Relaxed point defects in Te6Bi3Sb (R3m)

Each is one defect in a periodic cell, named by the atoms that it adds and removes. Nearby atoms may have rearranged, and its site needn't be the most stable one. Unless it was free, the lattice is the bulk crystal's, which may come from another functional.

Te in place of one Sb atom (Bi48Sb15Te97, charge +1), relaxed in r2SCAN+rVV10:
160
Lattice="-17.4623 0 0 -8.7311 -15.1228 0 -8.7311 5.0409 20.9062" pbc="T T T"
Te -24.011 -11.343 0.012
Te -19.646 -11.34 0.005
Te -15.28 -11.34 0.005
Te -10.915 -11.344 0.013
Te -21.828 -7.56 0.008
Te -17.462 -7.56 0.006
Te -13.097 -7.56 0.008
Te -8.731 -7.56 0.009
Te -19.644 -3.779 0.013
Te -15.284 -3.777 0.013
Te -10.915 -3.778 0.009
Te -6.549 -3.778 0.009
Te -17.465 0.001 0.029
Te -13.1 0.003 0.012
Te -8.732 0.003 0.008
Te -4.365 0.003 0.013
Bi -17.464 -10.084 2.048
Bi -24.013 -13.865 2.063
Bi -19.646 -13.866 2.052
Bi -15.283 -13.866 2.052
Bi -10.917 -13.864 2.065
Bi -21.83 -10.081 2.052
Bi -13.098 -10.082 2.053
Bi -8.733 -10.082 2.056
Bi -19.649 -6.305 2.052
Bi -15.278 -6.304 2.052
Bi -10.914 -6.302 2.055
Bi -6.552 -6.302 2.056
Bi -17.465 -2.524 2.065
Bi -13.097 -2.524 2.056
Bi -8.733 -2.524 2.056
Bi -4.369 -2.524 2.056
Te -26.192 -12.6 3.796
Te -21.811 -12.592 3.803
Te -17.462 -12.603 3.783
Te -13.111 -12.593 3.804
Te -24.008 -8.82 3.79
Te -19.645 -8.821 3.783
Te -15.277 -8.819 3.782
Te -10.913 -8.82 3.789
Te -17.46 -5.061 3.803
Te -21.826 -5.042 3.79
Te -13.094 -5.041 3.79
Te -8.729 -5.04 3.792
Te -19.646 -1.26 3.796
Te -15.277 -1.261 3.795
Te -10.912 -1.259 3.79
Te -6.548 -1.26 3.79
Te -24.015 -11.331 6.724
Te -19.644 -11.324 6.717
Te -15.288 -11.319 6.723
Te -10.91 -11.33 6.725
Te -17.46 -7.558 6.721
Te -21.839 -7.54 6.727
Te -13.086 -7.541 6.729
Te -8.731 -7.546 6.726
Te -19.644 -3.765 6.725
Te -15.279 -3.763 6.725
Te -10.913 -3.765 6.727
Te -6.548 -3.764 6.728
Te -17.461 0.013 6.727
Te -13.101 0.016 6.725
Te -8.732 0.004 6.728
Te -4.364 0.015 6.726
Sb -26.188 -10.067 8.386
Sb -21.853 -10.058 8.391
Te -17.457 -10.066 8.396
Sb -13.061 -10.058 8.391
Sb -24.014 -6.28 8.381
Sb -19.66 -6.268 8.387
Sb -15.254 -6.266 8.39
Sb -10.9 -6.28 8.381
Sb -21.823 -2.505 8.385
Sb -17.457 -2.503 8.39
Sb -13.091 -2.505 8.385
Sb -8.727 -2.512 8.382
Sb -19.636 1.271 8.389
Sb -15.281 1.272 8.392
Sb -10.918 1.253 8.385
Sb -6.538 1.253 8.388
Te -26.194 -12.591 10.333
Te -21.829 -12.589 10.331
Te -17.462 -12.574 10.306
Te -13.093 -12.588 10.33
Te -24.006 -8.811 10.328
Te -19.636 -8.815 10.308
Te -15.28 -8.81 10.311
Te -10.917 -8.811 10.328
Te -21.821 -5.03 10.328
Te -17.461 -5.028 10.33
Te -13.1 -5.03 10.328
Te -8.73 -5.027 10.334
Te -19.642 -1.247 10.332
Te -15.28 -1.248 10.333
Te -10.914 -1.24 10.329
Te -6.546 -1.239 10.328
Bi -28.374 -11.338 12.386
Bi -24.013 -11.338 12.386
Bi -19.65 -11.333 12.393
Bi -15.272 -11.333 12.392
Bi -26.192 -7.552 12.384
Bi -21.834 -7.547 12.398
Bi -17.459 -7.548 12.394
Bi -13.086 -7.545 12.399
Bi -24.002 -3.764 12.376
Bi -19.638 -3.766 12.384
Bi -15.284 -3.766 12.384
Bi -10.917 -3.764 12.381
Bi -21.818 0.013 12.384
Bi -17.462 0.009 12.388
Bi -13.105 0.012 12.387
Bi -8.731 0.005 12.397
Te -30.557 -10.071 14.128
Te -26.191 -10.066 14.127
Te -21.824 -10.072 14.128
Te -17.458 -10.073 14.128
Te -28.372 -6.286 14.129
Te -24.005 -6.287 14.125
Te -19.641 -6.293 14.126
Te -15.277 -6.291 14.127
Te -26.188 -2.506 14.124
Te -21.825 -2.511 14.124
Te -17.459 -2.512 14.13
Te -13.093 -2.512 14.126
Te -24.006 1.273 14.125
Te -19.641 1.271 14.131
Te -15.279 1.27 14.132
Te -10.913 1.272 14.128
Te -28.381 -8.82 17.127
Te -24.013 -8.819 17.126
Te -19.645 -8.82 17.129
Te -15.284 -8.821 17.129
Te -26.196 -5.036 17.124
Te -21.829 -5.038 17.128
Te -17.465 -5.041 17.128
Te -13.101 -5.039 17.128
Te -24.013 -1.255 17.128
Te -19.649 -1.258 17.126
Te -15.283 -1.258 17.126
Te -10.917 -1.256 17.127
Te -21.834 2.526 17.127
Te -17.465 2.523 17.126
Te -13.098 2.524 17.127
Te -8.734 2.526 17.13
Bi -30.559 -7.558 18.861
Bi -26.193 -7.559 18.859
Bi -21.827 -7.558 18.861
Bi -17.461 -7.557 18.861
Bi -28.377 -3.776 18.86
Bi -24.008 -3.776 18.86
Bi -19.643 -3.777 18.861
Bi -15.279 -3.777 18.86
Bi -26.193 0.004 18.861
Bi -21.826 0.005 18.86
Bi -17.462 0.004 18.859
Bi -13.097 0.004 18.86
Bi -24.009 3.784 18.861
Bi -19.645 3.783 18.86
Bi -15.279 3.783 18.86
Bi -10.914 3.783 18.86

Sb in place of one Te atom (Bi48Sb17Te95, charge -1), relaxed in r2SCAN+rVV10:
160
Lattice="-17.4623 0 0 -8.7311 -15.1228 0 -8.7311 5.0409 20.9062" pbc="T T T"
Te -24.012 -11.343 0.02
Te -19.647 -11.342 0.018
Te -15.279 -11.342 0.018
Te -10.914 -11.342 0.021
Te -21.828 -7.561 0.019
Te -17.463 -7.559 0.017
Te -13.098 -7.561 0.019
Te -8.731 -7.56 0.017
Te -19.644 -3.778 0.021
Te -15.281 -3.778 0.021
Te -10.914 -3.778 0.017
Te -6.547 -3.778 0.019
Te -17.462 0.001 0.022
Te -13.099 0.001 0.02
Te -8.731 0.002 0.02
Te -4.364 0.001 0.021
Bi -24.011 -13.865 2.071
Bi -19.647 -13.865 2.067
Bi -15.281 -13.866 2.067
Bi -10.916 -13.864 2.07
Bi -21.831 -10.083 2.067
Bi -17.464 -10.084 2.065
Bi -13.098 -10.083 2.068
Bi -8.733 -10.081 2.071
Bi -19.647 -6.302 2.067
Bi -15.28 -6.304 2.067
Bi -10.915 -6.301 2.067
Bi -6.551 -6.303 2.066
Bi -17.465 -2.522 2.071
Bi -13.096 -2.523 2.071
Bi -8.732 -2.523 2.068
Bi -4.367 -2.523 2.072
Te -26.191 -12.6 3.81
Te -21.824 -12.601 3.805
Te -17.461 -12.602 3.801
Te -13.096 -12.602 3.804
Te -24.007 -8.816 3.804
Te -19.643 -8.822 3.802
Te -15.278 -8.822 3.802
Te -10.913 -8.817 3.803
Te -21.829 -5.045 3.804
Te -17.458 -5.041 3.804
Te -13.094 -5.043 3.805
Te -8.729 -5.042 3.804
Te -19.641 -1.257 3.812
Te -15.276 -1.262 3.81
Te -10.907 -1.26 3.804
Te -6.549 -1.261 3.804
Sb -17.464 0.008 6.563
Te -24.021 -11.335 6.734
Te -19.653 -11.333 6.75
Te -10.908 -11.334 6.731
Te -21.832 -7.552 6.75
Te -13.101 -7.553 6.748
Te -8.732 -7.554 6.749
Te -17.465 -7.543 6.749
Te -19.651 -3.764 6.734
Te -15.282 -3.761 6.723
Te -10.915 -3.769 6.748
Te -6.551 -3.773 6.748
Te -13.106 0.005 6.731
Te -4.364 0.004 6.732
Te -15.276 -11.335 6.752
Te -8.734 0.01 6.75
Sb -17.461 -2.396 8.273
Sb -19.545 1.212 8.268
Sb -15.373 1.214 8.276
Sb -26.191 -10.087 8.402
Sb -21.833 -10.088 8.408
Sb -17.46 -10.071 8.407
Sb -13.086 -10.088 8.408
Sb -24.004 -6.296 8.4
Sb -19.633 -6.278 8.408
Sb -15.289 -6.272 8.405
Sb -10.918 -6.294 8.398
Sb -21.813 -2.506 8.4
Sb -13.11 -2.505 8.397
Sb -8.727 -2.506 8.399
Sb -10.928 1.272 8.407
Sb -6.529 1.271 8.41
Te -26.197 -12.603 10.331
Te -17.464 -12.596 10.34
Te -24.014 -8.818 10.342
Te -19.647 -8.813 10.341
Te -15.279 -8.811 10.339
Te -10.913 -8.814 10.34
Te -21.829 -5.032 10.341
Te -13.099 -5.029 10.339
Te -8.734 -5.034 10.345
Te -10.919 -1.252 10.339
Te -6.548 -1.253 10.341
Te -19.642 -1.248 10.33
Te -15.287 -1.25 10.329
Te -21.809 -12.585 10.356
Te -13.12 -12.58 10.359
Te -17.465 -5.061 10.361
Bi -28.378 -11.345 12.37
Bi -24.012 -11.349 12.369
Bi -19.649 -11.337 12.37
Bi -15.278 -11.337 12.368
Bi -26.195 -7.561 12.394
Bi -21.82 -7.562 12.401
Bi -17.465 -7.55 12.369
Bi -13.107 -7.558 12.399
Bi -24.008 -3.771 12.393
Bi -19.638 -3.768 12.368
Bi -15.291 -3.77 12.369
Bi -10.922 -3.771 12.392
Bi -21.823 0.013 12.37
Bi -17.463 0.004 12.375
Bi -13.109 0.01 12.372
Bi -8.731 0.018 12.399
Te -30.553 -10.077 14.124
Te -26.19 -10.083 14.126
Te -21.832 -10.081 14.126
Te -17.461 -10.075 14.128
Te -28.374 -6.294 14.131
Te -24.011 -6.293 14.131
Te -19.645 -6.29 14.123
Te -15.277 -6.289 14.124
Te -26.194 -2.516 14.13
Te -21.821 -2.511 14.123
Te -17.462 -2.516 14.124
Te -13.102 -2.515 14.128
Te -24.005 1.266 14.127
Te -19.643 1.266 14.122
Te -15.281 1.264 14.125
Te -10.919 1.263 14.123
Te -28.379 -8.82 17.135
Te -24.013 -8.822 17.136
Te -19.647 -8.821 17.128
Te -15.285 -8.822 17.128
Te -26.197 -5.039 17.136
Te -21.829 -5.039 17.136
Te -17.466 -5.041 17.135
Te -13.1 -5.041 17.134
Te -24.013 -1.257 17.135
Te -19.647 -1.259 17.14
Te -15.281 -1.258 17.14
Te -10.918 -1.259 17.134
Te -21.831 2.522 17.135
Te -17.465 2.522 17.14
Te -13.1 2.522 17.136
Te -8.734 2.524 17.127
Bi -30.562 -7.562 18.866
Bi -26.191 -7.56 18.87
Bi -21.822 -7.562 18.867
Bi -17.461 -7.564 18.864
Bi -28.375 -3.778 18.869
Bi -24.008 -3.778 18.869
Bi -19.642 -3.78 18.872
Bi -15.278 -3.781 18.87
Bi -26.192 0.008 18.865
Bi -21.827 0.004 18.871
Bi -17.46 0.002 18.876
Bi -13.093 0.004 18.871
Bi -24.013 3.785 18.864
Bi -19.644 3.783 18.871
Bi -15.276 3.783 18.871
Bi -10.908 3.785 18.864
